Relaxed surfaces of Fe3Co7 (P4/mmm)

Miller indices refer to the conventional cell with roughly a = 2.8 Å, c = 14.1 Å. A slab's termination, or an adsorbate's site, needn't be the most stable one. Unless it was free, the lattice is the bulk crystal's, which may come from another functional.

A (110) slab (42 Co and 18 Fe atoms, net moment 131.2 μB), relaxed in r2SCAN+rVV10 with the first 20 atoms held:
60
Lattice="3.9794 0 0 0 14.0311 0 0 0 24.0884" pbc="T T F"
Fe 0 0 11.049
Co 1.99 1.412 11.049
Fe 0 2.843 11.049
Co 1.99 4.232 11.049
Co 0 5.652 11.049
Co 1.99 7.016 11.049
Co 0 8.379 11.049
Co 1.99 9.799 11.049
Fe 0 11.188 11.049
Co 1.99 12.619 11.049
Fe 1.99 0 13.039
Co 0 1.412 13.039
Fe 1.99 2.843 13.039
Co 0 4.232 13.039
Co 1.99 5.652 13.039
Co 0 7.016 13.039
Co 1.99 8.379 13.039
Co 0 9.799 13.039
Fe 1.99 11.188 13.039
Co 0 12.619 13.039
Fe 0 0 7.035
Fe 0 2.832 7.039
Fe 0 11.199 7.039
Co 1.99 1.42 7.133
Co 0 5.64 7.126
Co 1.99 7.016 7.128
Co 0 8.391 7.126
Co 1.99 12.611 7.133
Co 1.99 4.256 7.152
Co 1.99 9.775 7.152
Fe 1.99 0 9.033
Co 0 1.41 9.049
Fe 1.99 2.828 9.042
Co 0 4.218 9.046
Co 0 9.813 9.046
Fe 1.99 11.203 9.042
Co 0 12.621 9.049
Co 1.99 5.645 9.058
Co 0 7.016 9.053
Co 1.99 8.386 9.058
Co 1.99 1.41 15.039
Fe 0 2.828 15.046
Co 1.99 4.218 15.042
Co 0 5.645 15.03
Co 1.99 7.016 15.035
Co 0 8.386 15.03
Co 1.99 9.813 15.042
Fe 0 11.203 15.046
Co 1.99 12.621 15.039
Fe 0 0 15.055
Co 0 4.256 16.936
Co 0 9.775 16.936
Co 0 1.42 16.955
Fe 1.99 2.832 17.05
Co 1.99 5.64 16.963
Co 0 7.016 16.96
Co 1.99 8.391 16.963
Fe 1.99 11.199 17.05
Co 0 12.611 16.955
Fe 1.99 0 17.053

A (105) slab (42 Co and 18 Fe atoms, net moment 131.4 μB), relaxed in r2SCAN+rVV10 with the first 20 atoms held:
60
Lattice="2.8138 0 0 0 19.87 0 0 0 24.1315" pbc="T T F"
Co 0 1.932 11.044
Fe 0 5.908 11.046
Co 1.407 3.931 11.056
Co 1.407 7.915 11.066
Fe 0 9.908 11.072
Co 1.407 11.901 11.078
Fe 0 13.908 11.098
Co 1.407 15.885 11.088
Co 0 17.884 11.101
Co 1.407 19.843 11.072
Co 1.407 1.939 13.043
Fe 0 3.916 13.033
Co 0 19.809 13.031
Co 1.407 5.922 13.053
Fe 0 7.916 13.059
Co 1.407 9.909 13.065
Fe 0 11.916 13.085
Co 1.407 13.893 13.075
Co 0 15.892 13.088
Co 1.407 17.851 13.059
Co 1.407 3.929 7.121
Co 0 5.909 7.141
Co 1.407 7.898 7.117
Fe 0 9.903 7.066
Fe 0 13.896 7.079
Fe 0 17.867 7.079
Co 0 1.948 7.169
Co 1.407 11.899 7.156
Co 1.407 15.882 7.17
Co 1.407 19.86 7.2
Co 0 3.92 9.015
Fe 0 7.899 9.033
Co 1.407 1.966 9.095
Co 1.407 5.911 9.084
Co 1.407 9.903 9.074
Fe 0 11.904 9.065
Co 1.407 13.893 9.089
Fe 0 15.896 9.087
Co 1.407 17.875 9.089
Co 0 19.861 9.088
Fe 0 1.927 15.045
Co 1.407 3.93 15.042
Co 1.407 11.912 15.048
Co 1.407 15.858 15.036
Co 0 17.833 15.044
Co 1.407 19.818 15.043
Fe 0 5.92 15.067
Co 1.407 7.921 15.058
Fe 0 9.925 15.098
Co 0 13.903 15.117
Co 1.407 17.834 16.932
Co 1.407 1.942 16.961
Co 1.407 5.925 16.976
Co 1.407 9.926 17.014
Co 0 11.915 16.991
Co 1.407 13.895 17.011
Co 0 15.875 16.962
Fe 0 3.928 17.052
Fe 0 7.921 17.065
Fe 0 19.827 17.052

A (001) slab (7 Co and 3 Fe atoms, net moment 22.1 μB), relaxed in r2SCAN+rVV10 with the first 4 atoms held:
10
Lattice="2.8138 0 0 0 2.8138 0 0 0 26.808" pbc="T T F"
Fe 0 0 11.243
Co 1.407 1.407 12.674
Fe 0 0 14.086
Co 1.407 1.407 15.497
Co 1.407 1.407 7.157
Co 0 0 8.384
Co 1.407 1.407 9.869
Fe 0 0 16.915
Co 1.407 1.407 18.368
Co 0 0 19.673

A (111) slab (42 Co and 18 Fe atoms, net moment 131.7 μB), relaxed in r2SCAN+rVV10 with the first 22 atoms held:
60
Lattice="3.9794 0 0 1.9897 14.1715 0 0 0 25.7617" pbc="T T F"
Co 3.979 12.215 10.812
Fe 1.99 13.613 11.01
Co 1.99 0.839 11.208
Fe 3.979 2.256 11.409
Co 1.99 3.632 11.604
Co 3.979 5.038 11.804
Co 1.99 6.387 11.995
Co 3.979 7.737 12.186
Co 1.99 9.143 12.386
Fe 3.979 10.519 12.581
Co 1.99 11.936 12.782
Fe 3.979 13.333 12.98
Co 3.979 0.56 13.178
Fe 1.99 1.977 13.379
Co 3.979 3.352 13.574
Co 1.99 4.758 13.774
Co 3.979 6.108 13.965
Co 1.99 7.458 14.156
Co 3.979 8.864 14.356
Fe 1.99 10.239 14.551
Co 3.979 11.656 14.752
Fe 1.99 13.054 14.95
Fe 3.979 0.05 7.161
Co 1.99 1.446 7.369
Fe 3.979 2.845 7.46
Co 1.99 4.207 7.766
Co 3.979 5.592 7.912
Co 1.99 6.944 8.116
Co 3.979 8.31 8.295
Co 1.99 9.686 8.534
Fe 3.979 11.111 8.589
Co 1.99 12.484 8.879
Fe 3.979 13.84 8.932
Co 3.979 1.119 9.239
Fe 1.99 2.523 9.441
Co 3.979 3.91 9.627
Co 1.99 5.32 9.845
Co 3.979 6.673 10.012
Co 1.99 8.029 10.221
Co 3.979 9.445 10.396
Fe 1.99 10.808 10.607
Co 1.99 0.282 15.152
Fe 3.979 1.681 15.373
Co 1.99 3.049 15.549
Co 3.979 4.46 15.757
Co 1.99 5.819 15.919
Co 3.979 7.167 16.123
Co 1.99 8.588 16.313
Fe 3.979 9.974 16.546
Co 1.99 11.392 16.769
Fe 3.979 12.784 16.919
Co 3.979 0.004 17.072
Fe 1.99 1.399 17.341
Co 3.979 2.825 17.455
Co 1.99 4.181 17.642
Co 3.979 5.544 17.848
Co 1.99 6.913 18.022
Co 3.979 8.243 18.211
Fe 1.99 9.613 18.431
Co 3.979 11.027 18.607
